Computed properties of TiNbAu (P4/nmm)

The starting structure is a guess, made by putting other elements into another crystal's structure, and relaxing or resizing it with learned potentials.

We optimised the atoms and lattice with plane-wave r2SCAN in our DFT code, keeping the symmetry. We then ran the hybrid HSE06 (our DFT code) on the result. For comparison we relaxed it with PBEsol (our DFT code) and the machine-learned potential PET-MAD-S 1.6.

Computing times, on virtual CPUs of a shared AMD EPYC server
Method | k-points | One run
r2SCAN (our DFT code) | 12×12×4 | 51 s on 1 CPU
r2SCAN (VASP) | 12×12×4 | not given
PBEsol (our DFT code) | 12×12×4 | 46 s on 1 CPU
r2SCAN+SOC (our DFT code) | 12×12×4 | 87 s on 2 CPUs
rMS-RPBEl (VASP) | 12×12×4 | not given
HSE06 (our DFT code) | 11×11×4 | 38 s on 6 CPUs
PET-MAD-S 1.6 | n/a | under 1 s on 1 CPU
PBEsol+DMFT (w2dynamics) | 10×10×4 | not given
One run is the wall time to compute the 6-atom cell from scratch, at fixed geometry with those k-points, plus any analysis of its bands, orbitals and charges, which differs between methods. DMFT's k-points and times are for primitive cells, which can have fewer atoms, and one run covers its bands and all the iterations of its loop.

HSE06 tends to make a metal's bands too wide and its moments too large, so a GGA is often nearer to measurement. The density of states is a broadened average over interpolated bands, and can be 20% or more from the value at the Fermi level itself.

Property | r2SCAN | HSE06 | PBEsol | PET-MAD-S 1.6
Formation energy (eV/atom) | −0.325 | n/a | −0.322 | −0.312
Volume per atom (Å³) | 17.23 | n/a | 16.77 | 17.31
Bulk modulus (GPa) | n/a | n/a | 167 | 136
Density of states at E_F (states/eV per atom) | 0.88 | 0.68 | 0.92 | n/a
Shear modulus (GPa) | n/a | n/a | 56 | 41
Debye temperature from elasticity (K) | n/a | n/a | 294 | 253
Highest phonon at Γ (cm⁻¹) | n/a | n/a | 252 | 229

It has no band gap in r2SCAN, and the states at the Fermi level are mainly Ti d and Nb d. It has none in HSE06 either. Dynamical mean-field theory (PBEsol+DMFT in w2dynamics; U = 3 eV and J = 0.48 eV on Nb d; U = 3.7 eV and J = 0.57 eV on Ti d) describes the paramagnet at 600 K. Such results depend on U and J. The paramagnet is a Fermi liquid. It has a mass enhancement of 1.1 and no large unscreened d moment.

At 0 K, PBEsol finds no imaginary vibration at the zone centre.

The crystal is tetragonal (P4/nmm). Its primitive cell in fractional coordinates:
a, b, c = 3.334, 3.334, 9.302 Å; α, β, γ = 90°, 90°, 90°
Ti 0.5 0 0.2414
Ti 0 0.5 0.7586
Nb 0.5 0 0.5812
Nb 0 0.5 0.4188
Au 0.5 0 0.9097
Au 0 0.5 0.0903